Relaxed structures from a DFT study of an adlayer of acac on Rh(211)

They can include metastable forms and reference structures, such as a clean host or a free molecule. Learned potentials proposed many of the starting structures, and made any amorphous part.

A slab (C40H56O16Rh120), relaxed in rev-vdW-DF2 with the first 60 atoms held:
232
Lattice="13.4753 0 0 -2.6951 13.2031 0 0 0 27.5" pbc="T T F"
Rh 6.738 0 6
Rh -0.27 1.32 6
Rh 6.199 2.641 6
Rh -0.808 3.961 6
Rh 5.66 5.281 6
Rh -1.347 6.601 6
Rh 5.121 7.922 6
Rh -1.887 9.242 6
Rh 4.582 10.562 6
Rh -2.426 11.883 6
Rh 2.156 0.44 6.778
Rh 8.624 1.76 6.778
Rh 1.617 3.081 6.778
Rh 8.085 4.401 6.778
Rh 1.078 5.721 6.778
Rh 7.546 7.042 6.778
Rh 0.539 8.362 6.778
Rh 7.007 9.682 6.778
Rh 0 11.002 6.778
Rh 6.468 12.323 6.778
Rh 11.05 0.88 7.556
Rh 4.043 2.2 7.556
Rh 10.511 3.521 7.556
Rh 3.504 4.841 7.556
Rh 9.972 6.161 7.556
Rh 2.965 7.482 7.556
Rh 9.433 8.802 7.556
Rh 2.426 10.122 7.556
Rh 8.894 11.443 7.556
Rh 1.887 12.763 7.556
Rh 0 0 8.334
Rh 6.468 1.32 8.334
Rh -0.539 2.641 8.334
Rh 5.929 3.961 8.334
Rh -1.078 5.281 8.334
Rh 5.39 6.601 8.334
Rh -1.617 7.922 8.334
Rh 4.851 9.242 8.334
Rh -2.156 10.562 8.334
Rh 4.312 11.883 8.334
Rh 8.894 0.44 9.112
Rh 1.887 1.76 9.112
Rh 8.355 3.081 9.112
Rh 1.347 4.401 9.112
Rh 7.816 5.721 9.112
Rh 0.808 7.042 9.112
Rh 7.277 8.362 9.112
Rh 0.27 9.682 9.112
Rh 6.738 11.002 9.112
Rh -0.269 12.323 9.112
Rh 4.312 0.88 9.89
Rh 10.78 2.2 9.89
Rh 3.773 3.521 9.89
Rh 10.241 4.841 9.89
Rh 3.234 6.161 9.89
Rh 9.702 7.482 9.89
Rh 2.695 8.802 9.89
Rh 9.163 10.122 9.89
Rh 2.156 11.443 9.89
Rh 8.624 12.763 9.89
Rh 13.192 1.317 10.641
Rh 12.653 3.963 10.64
Rh 5.106 7.919 10.641
Rh 4.568 10.565 10.64
Rh 6.717 0.004 10.654
Rh 6.185 2.634 10.668
Rh 5.637 5.253 10.684
Rh 12.107 6.606 10.654
Rh 11.575 9.235 10.668
Rh 11.027 11.854 10.684
Rh 2.129 0.434 11.405
Rh 8.608 1.755 11.387
Rh 1.604 3.077 11.394
Rh 8.06 4.401 11.396
Rh 1.045 5.722 11.42
Rh 7.519 7.035 11.405
Rh 0.523 8.357 11.387
Rh 6.995 9.679 11.394
Rh -0.026 11.003 11.396
Rh 6.435 12.323 11.421
Rh 11.066 0.897 12.214
Rh 4.027 2.207 12.198
Rh 10.505 3.55 12.223
Rh 3.471 4.87 12.213
Rh 9.976 6.182 12.227
Rh 2.981 7.499 12.214
Rh 9.418 8.809 12.198
Rh 2.42 10.152 12.223
Rh 8.861 11.472 12.213
Rh 1.891 12.783 12.227
Rh 12.905 2.651 12.982
Rh -1.08 5.294 12.985
Rh 5.368 6.577 12.981
Rh 4.82 9.252 12.982
Rh 4.311 11.895 12.985
Rh 10.759 13.179 12.981
Rh 6.504 1.302 13.141
Rh 5.941 3.931 13.101
Rh -1.581 7.903 13.141
Rh -2.144 10.533 13.101
Rh 8.953 0.388 13.673
Rh 1.784 1.721 13.734
Rh 8.38 3.091 13.719
Rh 1.306 4.361 13.691
Rh 7.813 5.695 13.665
Rh 0.868 6.99 13.673
Rh 7.174 8.323 13.735
Rh 0.295 9.693 13.719
Rh 6.696 10.962 13.691
Rh -0.272 12.296 13.665
Rh 4.255 0.965 14.514
Rh 10.833 2.234 14.506
Rh 3.655 3.556 14.472
Rh 10.282 4.876 14.492
Rh 3.265 6.176 14.526
Rh 9.645 7.566 14.514
Rh 2.748 8.836 14.506
Rh 9.045 10.157 14.472
Rh 2.197 11.477 14.492
Rh 8.655 12.777 14.526
C 6.747 1.468 15.268
O 5.55 3.526 15.285
C -1.338 8.069 15.268
O 10.94 10.127 15.286
O 9.082 1.256 15.528
O 0.997 7.857 15.528
C 8.054 2.136 15.583
H 6.952 5.366 15.636
C -0.031 8.737 15.583
H -1.13 11.966 15.637
H 6.776 0.442 15.669
H -0.059 1.909 15.726
C 1.019 2.065 15.709
C 5.59 2.233 15.749
H -1.31 7.043 15.669
H 5.331 8.513 15.727
C 6.409 8.668 15.709
C 10.98 8.835 15.749
C 1.822 0.892 15.933
C 7.212 7.494 15.932
C 1.462 3.409 16.022
H -0.501 4.319 15.954
H 5.43 6.249 15.972
C 6.853 10.012 16.024
H 4.89 10.922 15.96
H 10.821 12.848 15.972
O 3.089 0.881 16.232
C 6.502 6.21 16.203
O 8.479 7.483 16.231
C -1.581 12.811 16.203
O 2.719 3.594 16.291
H 0.839 5.464 16.335
O 8.11 10.196 16.291
H 6.23 12.066 16.339
O 11.641 2.45 16.442
O 3.555 9.052 16.443
C 0.466 4.442 16.454
O 10.479 5.311 16.512
C 5.858 11.044 16.458
O 2.392 11.914 16.511
O 2.887 6.325 16.607
O 8.279 12.927 16.605
H 9.209 3.452 16.745
H 7.484 3.893 16.735
H 1.124 10.055 16.745
H -0.603 10.492 16.737
C 8.194 3.066 16.75
C 0.109 9.667 16.751
C 5.287 2.09 17.221
C 10.677 8.69 17.222
H 4.755 4.665 17.251
H 6.658 5.963 17.267
H 10.146 11.266 17.252
H -1.425 12.564 17.267
H 5.552 1.077 17.531
H 4.243 2.303 17.455
H 0.304 4.311 17.541
H 10.941 7.677 17.531
H 9.633 8.904 17.455
H 5.698 10.913 17.545
H 8.065 2.461 17.663
C 11.716 2.764 17.67
C 10.464 4.967 17.749
H -0.018 9.06 17.664
C 3.63 9.367 17.671
C 2.379 11.57 17.749
H 5.929 2.786 17.779
C 3.008 5.811 17.782
H 11.32 9.385 17.78
C 8.4 12.416 17.782
H 13.148 1.175 17.949
H 5.068 7.783 17.949
O 8.172 0.362 18.016
O 0.086 6.961 18.017
C 4.26 5.043 18.145
C 9.651 11.644 18.146
H 9.041 6.529 18.172
H 0.96 13.135 18.174
C 11.082 3.845 18.308
C 2.997 10.448 18.307
C 12.606 1.91 18.55
C 4.517 8.51 18.552
H 4.956 5.692 18.701
C 9.724 5.869 18.717
H 10.347 12.291 18.703
C 1.641 12.473 18.718
H 4.009 4.196 18.796
C 2.102 5.961 18.847
H 9.396 10.798 18.796
C 7.497 12.572 18.848
C 0.79 6.533 18.95
C 6.186 13.147 18.95
H -0.151 2.544 19.094
H 5.225 9.143 19.108
H 11.992 1.377 19.292
H 10.437 6.487 19.285
H 3.898 7.967 19.282
H 2.356 13.089 19.287
H 11.108 3.82 19.4
H 9.169 5.254 19.441
H 3.024 10.425 19.4
H 1.085 11.858 19.441
H 2.479 5.544 19.785
H 7.876 12.161 19.788
H -0.598 5.763 20.402
C 0.177 6.545 20.351
H 4.828 12.37 20.43
C 5.58 13.174 20.355
H 7.746 0.925 20.496
H -0.326 7.51 20.511
H 0.903 6.37 21.156
H 6.316 13.037 21.158

A slab (C40H56O16Rh120), relaxed in rev-vdW-DF2 with the first 60 atoms held:
232
Lattice="13.4753 0 0 -2.6951 13.2031 0 0 0 27.5" pbc="T T F"
Rh 6.738 0 6
Rh -0.27 1.32 6
Rh 6.199 2.641 6
Rh -0.808 3.961 6
Rh 5.66 5.281 6
Rh -1.347 6.601 6
Rh 5.121 7.922 6
Rh -1.887 9.242 6
Rh 4.582 10.562 6
Rh -2.426 11.883 6
Rh 2.156 0.44 6.778
Rh 8.624 1.76 6.778
Rh 1.617 3.081 6.778
Rh 8.085 4.401 6.778
Rh 1.078 5.721 6.778
Rh 7.546 7.042 6.778
Rh 0.539 8.362 6.778
Rh 7.007 9.682 6.778
Rh 0 11.002 6.778
Rh 6.468 12.323 6.778
Rh 11.05 0.88 7.556
Rh 4.043 2.2 7.556
Rh 10.511 3.521 7.556
Rh 3.504 4.841 7.556
Rh 9.972 6.161 7.556
Rh 2.965 7.482 7.556
Rh 9.433 8.802 7.556
Rh 2.426 10.122 7.556
Rh 8.894 11.443 7.556
Rh 1.887 12.763 7.556
Rh 0 0 8.334
Rh 6.468 1.32 8.334
Rh -0.539 2.641 8.334
Rh 5.929 3.961 8.334
Rh -1.078 5.281 8.334
Rh 5.39 6.601 8.334
Rh -1.617 7.922 8.334
Rh 4.851 9.242 8.334
Rh -2.156 10.562 8.334
Rh 4.312 11.883 8.334
Rh 8.894 0.44 9.112
Rh 1.887 1.76 9.112
Rh 8.355 3.081 9.112
Rh 1.347 4.401 9.112
Rh 7.816 5.721 9.112
Rh 0.808 7.042 9.112
Rh 7.277 8.362 9.112
Rh 0.27 9.682 9.112
Rh 6.738 11.002 9.112
Rh -0.269 12.323 9.112
Rh 4.312 0.88 9.89
Rh 10.78 2.2 9.89
Rh 3.773 3.521 9.89
Rh 10.241 4.841 9.89
Rh 3.234 6.161 9.89
Rh 9.702 7.482 9.89
Rh 2.695 8.802 9.89
Rh 9.163 10.122 9.89
Rh 2.156 11.443 9.89
Rh 8.624 12.763 9.89
Rh 13.174 1.316 10.644
Rh 6.182 2.643 10.64
Rh 12.649 3.966 10.642
Rh 5.649 5.282 10.643
Rh 5.103 7.91 10.645
Rh 11.587 9.235 10.633
Rh 4.557 10.554 10.644
Rh 11.038 11.876 10.636
Rh 4.031 13.198 10.634
Rh 12.117 6.601 10.65
Rh 2.128 0.444 11.382
Rh 8.608 1.758 11.399
Rh 1.589 3.081 11.397
Rh 8.059 4.4 11.44
Rh 1.06 5.706 11.447
Rh 0.53 8.364 11.429
Rh 6.977 9.663 11.381
Rh -0.012 10.986 11.392
Rh 6.448 12.306 11.405
Rh 7.531 7.029 11.48
Rh 11.053 0.869 12.215
Rh 4.046 2.195 12.205
Rh 3.504 4.854 12.197
Rh 2.975 7.482 12.239
Rh 9.447 8.785 12.17
Rh 8.897 11.419 12.19
Rh 1.893 12.765 12.196
Rh 10.515 3.561 12.255
Rh 9.977 6.156 12.266
Rh 2.413 10.101 12.266
Rh 6.452 1.315 12.971
Rh 12.924 2.624 12.976
Rh 5.903 3.955 13.005
Rh -1.039 5.298 12.994
Rh 5.408 6.608 13.002
Rh -1.591 7.927 13.013
Rh 4.831 9.242 12.996
Rh 11.308 10.559 12.967
Rh 4.281 11.866 12.982
Rh 10.765 13.2 12.997
Rh 8.879 0.427 13.644
Rh 1.843 1.738 13.645
Rh 6.678 11.016 13.643
Rh -0.296 12.33 13.639
Rh 8.337 3.08 13.717
Rh 1.321 4.387 13.748
Rh 0.835 7.072 13.693
Rh 7.243 8.349 13.702
Rh 7.806 5.691 13.798
Rh 0.21 9.711 13.81
Rh 9.259 10.159 14.416
Rh 8.585 12.704 14.444
Rh 4.254 0.902 14.503
Rh 10.746 2.108 14.494
Rh 3.688 3.518 14.496
Rh 3.336 6.156 14.462
Rh 9.701 7.486 14.458
Rh 2.171 11.52 14.487
Rh 10.478 4.973 14.646
Rh 2.685 8.784 14.615
O 7.128 9.782 15.399
H 6.688 2.736 15.509
H 5.245 3.933 15.463
H -1.685 10.291 15.473
C -0.608 10.473 15.65
C 7.73 2.997 15.724
O 11.797 3.505 15.655
C -0.347 11.935 15.724
H 6.907 0.421 15.769
O 1.584 3.577 15.764
H 5.853 12.883 15.819
H -0.228 5.419 15.887
O 7.495 5.364 15.906
H -2.394 12.569 15.946
O 3.303 10.607 16.043
O 0.924 12.309 15.985
C 8.529 1.842 16.07
H -0.163 7.747 16.117
O 9.812 8.895 16.075
C 7.902 0.491 16.212
H 1.539 0.66 16.175
H 1.302 6.27 16.25
H 4.843 8.556 16.218
O 5.052 1.475 16.332
C -1.396 12.805 16.346
O 9.759 1.961 16.415
C 7.814 4.273 16.449
O 4.088 6.035 16.403
C 4.681 3.775 16.465
H 6.322 7.633 16.457
O 8.272 12.278 16.488
H 0.067 1.839 16.648
C 0.575 5.533 16.634
O 2.278 8.053 16.561
H 11.713 8.207 16.636
C 6.552 9.742 16.571
O 10.514 5.799 16.686
C 1.269 4.242 16.846
C 5.767 8.509 16.824
H 11.958 1.074 16.872
C 11.959 3.208 16.919
C -0.703 8.289 16.903
C -0.256 9.713 16.887
C 4.92 2.506 17.07
C 4.474 5.044 17.097
C 12.602 1.898 17.21
H 8.314 7.249 17.235
H 7.821 0.295 17.297
C 3.174 10.719 17.328
H 10.339 10.941 17.316
H 3.006 12.875 17.272
C 9.447 9.002 17.35
C 7.51 11.916 17.448
H -1.378 12.65 17.443
C 6.673 10.778 17.5
H 0.162 5.927 17.565
C 11.029 5.351 17.762
C 2.583 8.38 17.758
O 2.467 1.691 17.932
C 11.634 4.089 17.933
C 8.15 4.24 17.902
H -0.511 7.844 17.884
C 8.634 8.048 17.909
H 5.51 8.38 17.879
O 0.263 10.244 17.868
H 9.167 3.83 18.015
C 3.037 12.057 17.987
C 10.081 10.169 18.05
C 1.501 3.842 18.158
C 3.108 9.608 18.163
H 12.809 1.779 18.281
H 10.021 0.627 18.388
H 7.486 3.528 18.413
H 8.058 5.23 18.365
H 6.131 10.624 18.434
C 5.152 2.217 18.531
C 4.764 5.347 18.542
H 2.228 6.385 18.511
H 11.015 9.852 18.547
H 2.088 12.059 18.544
C 2.006 2.595 18.646
H 6.227 2.011 18.675
H 4.784 6.432 18.678
H 3.859 12.202 18.709
C 7.572 12.797 18.679
H 4.6 1.305 18.783
H 10.91 7.264 18.765
H 9.433 10.61 18.811
H 11.95 3.82 18.941
H 1.111 4.524 18.917
H 5.735 4.955 18.86
C 2.195 7.42 18.858
C 10.956 6.202 19.012
H 8.604 12.816 19.065
H 4.854 3.02 19.205
H 3.98 4.924 19.188
H 1.168 7.655 19.184
H 3.161 9.792 19.237
C 8.131 7.921 19.257
O 7.363 6.977 19.535
H 6.897 12.457 19.476
H 10.042 5.947 19.574
H 11.818 5.999 19.665
H 2.853 7.542 19.729
C 1.903 2.376 20.154
H 8.059 9.878 20.191
H 0.872 2.077 20.408
C 8.496 8.883 20.373
H 2.575 1.564 20.459
H 9.583 9.015 20.473
H 2.126 3.288 20.727
H 8.086 8.485 21.309

A slab (C40H56O16Rh120), relaxed in rev-vdW-DF2 with the first 60 atoms held:
232
Lattice="13.4753 0 0 -2.6951 13.2031 0 0 0 27.5" pbc="T T F"
Rh 6.738 0 6
Rh -0.27 1.32 6
Rh 6.199 2.641 6
Rh -0.808 3.961 6
Rh 5.66 5.281 6
Rh -1.347 6.601 6
Rh 5.121 7.922 6
Rh -1.887 9.242 6
Rh 4.582 10.562 6
Rh -2.426 11.883 6
Rh 2.156 0.44 6.778
Rh 8.624 1.76 6.778
Rh 1.617 3.081 6.778
Rh 8.085 4.401 6.778
Rh 1.078 5.721 6.778
Rh 7.546 7.042 6.778
Rh 0.539 8.362 6.778
Rh 7.007 9.682 6.778
Rh 0 11.002 6.778
Rh 6.468 12.323 6.778
Rh 11.05 0.88 7.556
Rh 4.043 2.2 7.556
Rh 10.511 3.521 7.556
Rh 3.504 4.841 7.556
Rh 9.972 6.161 7.556
Rh 2.965 7.482 7.556
Rh 9.433 8.802 7.556
Rh 2.426 10.122 7.556
Rh 8.894 11.443 7.556
Rh 1.887 12.763 7.556
Rh 0 0 8.334
Rh 6.468 1.32 8.334
Rh -0.539 2.641 8.334
Rh 5.929 3.961 8.334
Rh -1.078 5.281 8.334
Rh 5.39 6.601 8.334
Rh -1.617 7.922 8.334
Rh 4.851 9.242 8.334
Rh -2.156 10.562 8.334
Rh 4.312 11.883 8.334
Rh 8.894 0.44 9.112
Rh 1.887 1.76 9.112
Rh 8.355 3.081 9.112
Rh 1.347 4.401 9.112
Rh 7.816 5.721 9.112
Rh 0.808 7.042 9.112
Rh 7.277 8.362 9.112
Rh 0.27 9.682 9.112
Rh 6.738 11.002 9.112
Rh -0.269 12.323 9.112
Rh 4.312 0.88 9.89
Rh 10.78 2.2 9.89
Rh 3.773 3.521 9.89
Rh 10.241 4.841 9.89
Rh 3.234 6.161 9.89
Rh 9.702 7.482 9.89
Rh 2.695 8.802 9.89
Rh 9.163 10.122 9.89
Rh 2.156 11.443 9.89
Rh 8.624 12.763 9.89
Rh 13.192 1.317 10.641
Rh 12.653 3.963 10.64
Rh 5.106 7.919 10.641
Rh 4.568 10.565 10.64
Rh 6.717 0.004 10.654
Rh 6.185 2.634 10.668
Rh 5.637 5.253 10.684
Rh 12.107 6.606 10.654
Rh 11.575 9.235 10.668
Rh 11.027 11.854 10.684
Rh 2.129 0.434 11.405
Rh 8.608 1.755 11.387
Rh 1.604 3.077 11.394
Rh 8.06 4.401 11.396
Rh 1.045 5.722 11.42
Rh 7.519 7.035 11.405
Rh 0.523 8.357 11.387
Rh 6.995 9.679 11.394
Rh -0.026 11.003 11.396
Rh 6.435 12.323 11.42
Rh 11.066 0.898 12.214
Rh 4.027 2.207 12.199
Rh 10.506 3.55 12.223
Rh 3.471 4.87 12.213
Rh 9.976 6.182 12.227
Rh 2.981 7.499 12.214
Rh 9.418 8.809 12.198
Rh 2.42 10.152 12.223
Rh 8.861 11.472 12.213
Rh 1.891 12.783 12.227
Rh 12.906 2.651 12.982
Rh -1.079 5.294 12.985
Rh 5.368 6.577 12.981
Rh 4.82 9.253 12.982
Rh 4.311 11.895 12.985
Rh 10.759 13.179 12.981
Rh 6.504 1.302 13.141
Rh 5.941 3.931 13.101
Rh -1.581 7.903 13.141
Rh -2.144 10.533 13.101
Rh 8.953 0.388 13.673
Rh 1.784 1.721 13.735
Rh 8.38 3.091 13.718
Rh 1.306 4.361 13.691
Rh 7.813 5.695 13.665
Rh 0.868 6.99 13.673
Rh 7.174 8.323 13.735
Rh 0.295 9.693 13.719
Rh 6.696 10.963 13.691
Rh -0.272 12.296 13.665
Rh 4.255 0.964 14.514
Rh 10.833 2.234 14.506
Rh 3.655 3.556 14.472
Rh 10.282 4.876 14.492
Rh 3.265 6.175 14.526
Rh 9.645 7.566 14.514
Rh 2.748 8.835 14.506
Rh 9.045 10.157 14.472
Rh 2.197 11.477 14.492
Rh 8.655 12.777 14.526
C 6.747 1.468 15.267
O 5.55 3.526 15.285
C -1.338 8.069 15.268
O 10.94 10.128 15.285
O 9.082 1.256 15.528
O 0.997 7.857 15.528
C 8.054 2.136 15.582
H 6.952 5.366 15.637
C -0.031 8.738 15.583
H -1.131 11.966 15.636
H 6.776 0.442 15.669
H -0.059 1.909 15.727
C 1.019 2.065 15.709
C 5.59 2.234 15.749
H -1.31 7.043 15.669
H 5.331 8.512 15.727
C 6.409 8.668 15.709
C 10.98 8.835 15.749
C 1.823 0.891 15.933
C 7.212 7.494 15.933
C 1.463 3.409 16.024
H -0.5 4.32 15.955
H 5.43 6.249 15.973
C 6.853 10.012 16.024
H 4.889 10.921 15.959
H 10.821 12.849 15.971
O 3.089 0.881 16.232
C 6.502 6.21 16.203
O 8.479 7.483 16.231
C -1.582 12.811 16.203
O 2.72 3.594 16.292
H 0.841 5.464 16.336
O 8.11 10.196 16.291
H 6.23 12.066 16.337
O 11.641 2.451 16.442
O 3.555 9.051 16.443
C 0.467 4.442 16.455
O 10.478 5.312 16.511
C 5.857 11.044 16.457
O 2.393 11.913 16.512
O 2.888 6.325 16.606
O 8.278 12.927 16.605
H 9.21 3.451 16.746
H 7.484 3.893 16.735
H 1.124 10.054 16.745
H -0.602 10.493 16.736
C 8.194 3.066 16.75
C 0.109 9.667 16.751
C 5.288 2.09 17.221
C 10.677 8.691 17.221
H 4.756 4.665 17.252
H 6.659 5.963 17.268
H 10.144 11.268 17.253
H -1.426 12.563 17.267
H 5.553 1.077 17.531
H 4.243 2.303 17.455
H 0.305 4.312 17.542
H 10.941 7.679 17.531
H 9.633 8.905 17.454
H 5.698 10.914 17.544
H 8.064 2.461 17.663
C 11.716 2.765 17.67
C 10.464 4.968 17.748
H -0.019 9.061 17.664
C 3.631 9.366 17.671
C 2.38 11.569 17.749
H 5.929 2.786 17.779
C 3.009 5.812 17.782
H 11.319 9.388 17.779
C 8.399 12.416 17.782
H 13.148 1.177 17.948
H 5.065 7.779 17.95
O 8.171 0.362 18.015
O 0.087 6.962 18.016
C 4.26 5.043 18.146
C 9.649 11.645 18.146
H 9.044 6.532 18.172
H 0.959 13.133 18.173
C 11.082 3.846 18.307
C 2.997 10.447 18.308
C 12.606 1.91 18.55
C 4.519 8.511 18.551
H 4.956 5.691 18.703
C 9.725 5.871 18.717
H 10.345 12.293 18.704
C 1.642 12.473 18.718
H 4.007 4.196 18.796
C 2.105 5.966 18.848
H 9.395 10.799 18.796
C 7.495 12.572 18.848
C 0.793 6.54 18.95
C 6.183 13.146 18.95
H -0.152 2.544 19.095
H 5.233 9.144 19.1
H 11.992 1.376 19.291
H 10.44 6.487 19.287
H 3.902 7.973 19.288
H 2.356 13.09 19.286
H 11.109 3.822 19.399
H 9.169 5.256 19.44
H 3.025 10.424 19.4
H 1.087 11.858 19.442
H 2.482 5.552 19.787
H 7.873 12.161 19.788
H -0.58 5.77 20.418
C 0.184 6.562 20.354
H 4.82 12.37 20.424
C 5.575 13.171 20.354
H 7.746 0.923 20.497
H -0.329 7.523 20.503
H 0.916 6.406 21.157
H 6.309 13.027 21.157

A slab (C40H56O16Rh120), relaxed in rev-vdW-DF2 with the first 60 atoms held:
232
Lattice="13.4753 0 0 -2.6951 13.2031 0 0 0 27.5" pbc="T T F"
Rh 6.738 0 6
Rh -0.27 1.32 6
Rh 6.199 2.641 6
Rh -0.808 3.961 6
Rh 5.66 5.281 6
Rh -1.347 6.601 6
Rh 5.121 7.922 6
Rh -1.887 9.242 6
Rh 4.582 10.562 6
Rh -2.426 11.883 6
Rh 2.156 0.44 6.778
Rh 8.624 1.76 6.778
Rh 1.617 3.081 6.778
Rh 8.085 4.401 6.778
Rh 1.078 5.721 6.778
Rh 7.546 7.042 6.778
Rh 0.539 8.362 6.778
Rh 7.007 9.682 6.778
Rh 0 11.002 6.778
Rh 6.468 12.323 6.778
Rh 11.05 0.88 7.556
Rh 4.043 2.2 7.556
Rh 10.511 3.521 7.556
Rh 3.504 4.841 7.556
Rh 9.972 6.161 7.556
Rh 2.965 7.482 7.556
Rh 9.433 8.802 7.556
Rh 2.426 10.122 7.556
Rh 8.894 11.443 7.556
Rh 1.887 12.763 7.556
Rh 0 0 8.334
Rh 6.468 1.32 8.334
Rh -0.539 2.641 8.334
Rh 5.929 3.961 8.334
Rh -1.078 5.281 8.334
Rh 5.39 6.601 8.334
Rh -1.617 7.922 8.334
Rh 4.851 9.242 8.334
Rh -2.156 10.562 8.334
Rh 4.312 11.883 8.334
Rh 8.894 0.44 9.112
Rh 1.887 1.76 9.112
Rh 8.355 3.081 9.112
Rh 1.347 4.401 9.112
Rh 7.816 5.721 9.112
Rh 0.808 7.042 9.112
Rh 7.277 8.362 9.112
Rh 0.27 9.682 9.112
Rh 6.738 11.002 9.112
Rh -0.269 12.323 9.112
Rh 4.312 0.88 9.89
Rh 10.78 2.2 9.89
Rh 3.773 3.521 9.89
Rh 10.241 4.841 9.89
Rh 3.234 6.161 9.89
Rh 9.702 7.482 9.89
Rh 2.695 8.802 9.89
Rh 9.163 10.122 9.89
Rh 2.156 11.443 9.89
Rh 8.624 12.763 9.89
Rh 13.173 1.315 10.647
Rh 6.18 2.643 10.637
Rh 12.651 3.965 10.64
Rh 5.647 5.284 10.641
Rh 12.121 6.605 10.645
Rh 5.103 7.912 10.645
Rh 11.58 9.234 10.639
Rh 4.56 10.553 10.643
Rh 11.034 11.874 10.646
Rh 4.033 13.199 10.632
Rh 2.127 0.447 11.38
Rh 8.608 1.758 11.4
Rh 1.588 3.084 11.4
Rh 8.053 4.398 11.434
Rh 1.059 5.71 11.445
Rh 0.532 8.366 11.425
Rh 6.983 9.666 11.382
Rh -0.017 10.985 11.392
Rh 6.451 12.303 11.41
Rh 7.531 7.037 11.472
Rh 11.052 0.867 12.219
Rh 4.042 2.195 12.207
Rh 10.514 3.55 12.246
Rh 3.5 4.858 12.2
Rh 9.981 6.142 12.214
Rh 2.974 7.486 12.237
Rh 9.445 8.784 12.207
Rh 8.899 11.417 12.214
Rh 1.894 12.77 12.191
Rh 2.416 10.107 12.261
Rh 6.449 1.32 12.966
Rh 12.922 2.624 12.977
Rh 5.901 3.959 12.993
Rh -1.045 5.298 12.984
Rh 5.407 6.616 13
Rh -1.582 7.928 13.019
Rh 4.832 9.24 12.998
Rh 11.306 10.553 12.985
Rh 4.285 11.868 12.971
Rh 10.759 13.199 13.007
Rh 8.876 0.424 13.646
Rh 1.84 1.748 13.648
Rh -0.294 12.344 13.63
Rh 8.327 3.087 13.723
Rh 0.835 7.076 13.691
Rh 7.261 8.351 13.711
Rh 6.678 11.011 13.651
Rh 1.317 4.389 13.758
Rh 7.802 5.699 13.777
Rh 0.221 9.723 13.801
Rh 9.711 7.468 14.424
Rh 4.248 0.912 14.52
Rh 10.736 2.112 14.494
Rh 3.698 3.525 14.482
Rh 3.327 6.159 14.459
Rh 9.289 10.099 14.49
Rh 2.182 11.529 14.472
Rh 8.565 12.7 14.469
Rh 10.435 4.928 14.596
Rh 2.684 8.787 14.621
O 7.092 9.797 15.402
H -1.649 10.417 15.435
H 6.622 2.828 15.498
H 5.19 3.997 15.509
C -0.574 10.561 15.621
H 6.836 0.537 15.691
C 7.664 3.088 15.718
O 11.774 3.522 15.651
C -0.302 12.019 15.713
H 5.778 12.978 15.68
O 1.482 3.651 15.781
H -0.352 5.486 15.835
O 7.454 5.456 15.867
C 8.466 1.936 16.033
O 3.302 10.584 16.015
O 0.977 12.388 15.964
H -2.349 12.605 16.032
C 7.839 0.582 16.118
H 1.552 0.752 16.117
H -0.491 7.805 16.064
H 1.168 6.361 16.188
H 4.943 8.385 16.17
C -1.338 12.896 16.349
O 5.02 1.528 16.363
O 9.697 2.044 16.391
C 7.744 4.371 16.432
O 4.008 6.074 16.421
O 10.019 10.236 16.415
C 4.622 3.824 16.502
O 10.378 5.858 16.546
O 2.178 8.083 16.542
O 8.092 12.423 16.499
C 0.444 5.627 16.583
C 6.481 9.78 16.558
H 6.478 7.659 16.66
H 11.484 8.485 16.659
H -0.01 1.88 16.807
C 1.145 4.344 16.831
C 11.878 3.283 16.934
C -0.916 8.41 16.875
C 5.796 8.501 16.864
C -0.297 9.774 16.856
H 11.857 1.15 16.98
C 4.872 2.554 17.103
C 4.392 5.09 17.128
H 8.701 8.15 17.075
H 7.781 0.322 17.189
H 3.048 12.867 17.23
C 12.497 1.98 17.314
C 3.174 10.707 17.3
C 6.497 10.861 17.438
C 7.301 12.026 17.417
H -1.247 12.8 17.447
H 0.024 6.042 17.501
C 9.647 9.943 17.631
C 10.881 5.457 17.655
C 2.497 8.398 17.739
H -0.756 7.935 17.847
O 0.267 10.249 17.841
C 11.504 4.213 17.886
C 8.04 4.362 17.892
H 5.444 8.448 17.897
C 8.877 8.828 17.921
C 3.069 12.053 17.949
O 2.386 1.842 17.982
H 9.027 3.895 18.043
C 3.077 9.603 18.14
C 1.364 3.973 18.158
H 8.003 5.379 18.306
H 10.136 11.912 18.32
H 9.843 0.747 18.357
H 12.644 1.909 18.4
H 7.32 3.708 18.406
H 5.931 10.702 18.356
H 2.106 6.422 18.514
H 2.124 12.079 18.513
C 5.1 2.261 18.563
C 4.659 5.41 18.576
H 10.573 7.385 18.571
C 10.274 10.871 18.642
H 6.169 2.026 18.702
C 1.896 2.75 18.674
H 4.637 6.497 18.701
H -2.114 10.685 18.652
H 3.898 12.188 18.665
C 7.276 12.899 18.659
H 4.521 1.365 18.817
C 2.05 7.464 18.837
H 11.78 3.995 18.918
H 0.949 4.659 18.898
H 5.644 5.052 18.898
C 10.75 6.346 18.862
H 1.005 7.703 19.093
C 8.217 8.414 19.131
H 4.825 3.073 19.238
H 3.889 4.963 19.222
O 7.645 7.303 19.181
H 3.134 9.79 19.214
H 8.244 12.83 19.178
H 6.484 12.604 19.361
H 9.883 6.024 19.462
H 11.646 6.268 19.496
H 2.655 7.608 19.742
H 9.901 10.739 19.659
C 1.787 2.544 20.183
H 7.918 10.337 20.153
H 0.882 1.949 20.394
C 8.126 9.283 20.378
H 2.646 1.962 20.542
H 1.709 3.486 20.745
H 7.325 8.874 21.006
H 9.065 9.236 20.953
